Relaxed structures: Cs2SrF4

In Cs2SrF4, one Cs atom in 10 was replaced by K or Tl. All runs used one cell of 35 atoms, in which the atoms and the lattice relaxed.

Cs2SrF4 (I4/mmm), relaxed in HSE06:
{"group": "I4/mmm", "cell": {"a": 4.765, "c": 15.03}, "sites": [["Cs", "4e", 0, 0, 0.351], ["F", "4c", 0, 0.5, 0], ["F", "4e", 0, 0, 0.1601], ["Sr", "2a", 0, 0, 0]]}

Cs2SrF4 (I4/mmm), relaxed in r2SCAN+D3(BJ):
{"group": "I4/mmm", "cell": {"a": 4.715, "c": 14.879}, "sites": [["Cs", "4e", 0, 0, 0.352], ["F", "4c", 0, 0.5, 0], ["F", "4e", 0, 0, 0.1609], ["Sr", "2a", 0, 0, 0]]}

K substituting for Cs in Cs2SrF4 (I4/mmm), 1 in 10, relaxed in HSE06:
{"group": "I4", "cell": {"a": 10.661, "c": 14.881}, "sites": [["Cs", "2a", 0, 0, 0.5492], ["Cs", "8c", 0.0978, 0.7146, 0.3504], ["Cs", "8c", 0.1086, 0.695, 0.0493], ["F", "2a", 0, 0, 0.018], ["F", "2a", 0, 0, 0.3455], ["F", "4b", 0, 0.5, 0.1862], ["F", "8c", 0.094, 0.7295, 0.5447], ["F", "8c", 0.0959, 0.1922, 0.7272], ["F", "8c", 0.1039, 0.1987, 0.1856], ["F", "8c", 0.1215, 0.6665, 0.8621], ["K", "2a", 0, 0, 0.8371], ["Sr", "2a", 0, 0, 0.1821], ["Sr", "8c", 0.0994, 0.7004, 0.7047]]}

K substituting for Cs in Cs2SrF4 (I4/mmm), 1 in 10, relaxed in PBEsol:
{"group": "I4", "cell": {"a": 10.563, "c": 14.606}, "sites": [["Cs", "2a", 0, 0, 0.5513], ["Cs", "8c", 0.0972, 0.7204, 0.3489], ["Cs", "8c", 0.113, 0.6923, 0.051], ["F", "2a", 0, 0, 0.0147], ["F", "2a", 0, 0, 0.3449], ["F", "4b", 0, 0.5, 0.1866], ["F", "8c", 0.0912, 0.7318, 0.544], ["F", "8c", 0.0959, 0.1926, 0.7286], ["F", "8c", 0.1026, 0.1995, 0.1833], ["F", "8c", 0.1308, 0.6648, 0.8637], ["K", "2a", 0, 0, 0.837], ["Sr", "2a", 0, 0, 0.1785], ["Sr", "8c", 0.0997, 0.7001, 0.7055]]}

K substituting for Cs in Cs2SrF4 (I4/mmm), 1 in 10, relaxed in r2SCAN:
{"group": "I4", "cell": {"a": 10.59, "c": 14.784}, "sites": [["Cs", "2a", 0, 0, 0.5505], ["Cs", "8c", 0.0977, 0.7131, 0.3487], ["Cs", "8c", 0.1079, 0.6947, 0.0506], ["F", "2a", 0, 0, 0.0184], ["F", "2a", 0, 0, 0.3472], ["F", "4b", 0, 0.5, 0.1883], ["F", "8c", 0.0933, 0.7258, 0.5432], ["F", "8c", 0.0954, 0.1908, 0.7253], ["F", "8c", 0.1032, 0.1991, 0.187], ["F", "8c", 0.1195, 0.6693, 0.8627], ["K", "2a", 0, 0, 0.8372], ["Sr", "2a", 0, 0, 0.1829], ["Sr", "8c", 0.0993, 0.7006, 0.7043]]}

K substituting for Cs in Cs2SrF4 (I4/mmm), 1 in 10, relaxed in r2SCAN+D3(BJ):
{"group": "I4", "cell": {"a": 10.54, "c": 14.728}, "sites": [["Cs", "2a", 0, 0, 0.5502], ["Cs", "8c", 0.0982, 0.7116, 0.3487], ["Cs", "8c", 0.107, 0.6953, 0.0505], ["F", "2a", 0, 0, 0.0187], ["F", "2a", 0, 0, 0.3483], ["F", "4b", 0, 0.5, 0.1874], ["F", "8c", 0.0942, 0.725, 0.5425], ["F", "8c", 0.0954, 0.1902, 0.7254], ["F", "8c", 0.1032, 0.1992, 0.1877], ["F", "8c", 0.1164, 0.6691, 0.863], ["K", "2a", 0, 0, 0.8377], ["Sr", "2a", 0, 0, 0.1838], ["Sr", "8c", 0.099, 0.7006, 0.7039]]}

Tl substituting for Cs in Cs2SrF4 (I4/mmm), 1 in 10, relaxed in HSE06:
{"group": "I4", "cell": {"a": 10.647, "c": 14.944}, "sites": [["Cs", "2a", 0, 0, 0.5531], ["Cs", "8c", 0.0928, 0.6987, 0.0491], ["Cs", "8c", 0.1158, 0.7015, 0.3492], ["F", "2a", 0, 0, 0.0383], ["F", "2a", 0, 0, 0.3628], ["F", "4b", 0, 0.5, 0.2258], ["F", "8c", 0.0915, 0.672, 0.5396], ["F", "8c", 0.0942, 0.2042, 0.2051], ["F", "8c", 0.0978, 0.7413, 0.8584], ["F", "8c", 0.1061, 0.2071, 0.6796], ["Sr", "2a", 0, 0, 0.2027], ["Sr", "8c", 0.0966, 0.7009, 0.6997], ["Tl", "2a", 0, 0, 0.8681]]}

Tl substituting for Cs in Cs2SrF4 (I4/mmm), 1 in 10, relaxed in PBEsol:
{"group": "I4", "cell": {"a": 10.522, "c": 14.679}, "sites": [["Cs", "2a", 0, 0, 0.5543], ["Cs", "8c", 0.0908, 0.7002, 0.0492], ["Cs", "8c", 0.1185, 0.7025, 0.3487], ["F", "2a", 0, 0, 0.0375], ["F", "2a", 0, 0, 0.3644], ["F", "4b", 0, 0.5, 0.231], ["F", "8c", 0.0886, 0.6681, 0.5385], ["F", "8c", 0.0921, 0.2058, 0.2058], ["F", "8c", 0.0969, 0.7475, 0.8592], ["F", "8c", 0.1078, 0.2083, 0.677], ["Sr", "2a", 0, 0, 0.2031], ["Sr", "8c", 0.0953, 0.7006, 0.6997], ["Tl", "2a", 0, 0, 0.8661]]}

Tl substituting for Cs in Cs2SrF4 (I4/mmm), 1 in 10, relaxed in r2SCAN:
{"group": "I4", "cell": {"a": 10.569, "c": 14.851}, "sites": [["Cs", "2a", 0, 0, 0.5532], ["Cs", "8c", 0.0927, 0.7002, 0.0501], ["Cs", "8c", 0.1166, 0.7019, 0.3487], ["F", "2a", 0, 0, 0.0361], ["F", "2a", 0, 0, 0.362], ["F", "4b", 0, 0.5, 0.2262], ["F", "8c", 0.0906, 0.6746, 0.5394], ["F", "8c", 0.0933, 0.2049, 0.2046], ["F", "8c", 0.0947, 0.743, 0.8594], ["F", "8c", 0.1072, 0.2083, 0.6801], ["Sr", "2a", 0, 0, 0.2015], ["Sr", "8c", 0.0959, 0.7011, 0.7002], ["Tl", "2a", 0, 0, 0.8655]]}

Tl substituting for Cs in Cs2SrF4 (I4/mmm), 1 in 10, relaxed in r2SCAN+D3(BJ):
{"group": "I4", "cell": {"a": 10.523, "c": 14.79}, "sites": [["Cs", "2a", 0, 0, 0.553], ["Cs", "8c", 0.093, 0.7004, 0.05], ["Cs", "8c", 0.1161, 0.7025, 0.3488], ["F", "2a", 0, 0, 0.0352], ["F", "2a", 0, 0, 0.3619], ["F", "4b", 0, 0.5, 0.2271], ["F", "8c", 0.0902, 0.6749, 0.5391], ["F", "8c", 0.093, 0.2051, 0.2044], ["F", "8c", 0.0948, 0.7431, 0.8598], ["F", "8c", 0.1073, 0.2083, 0.68], ["Sr", "2a", 0, 0, 0.2009], ["Sr", "8c", 0.0958, 0.701, 0.7004], ["Tl", "2a", 0, 0, 0.8644]]}
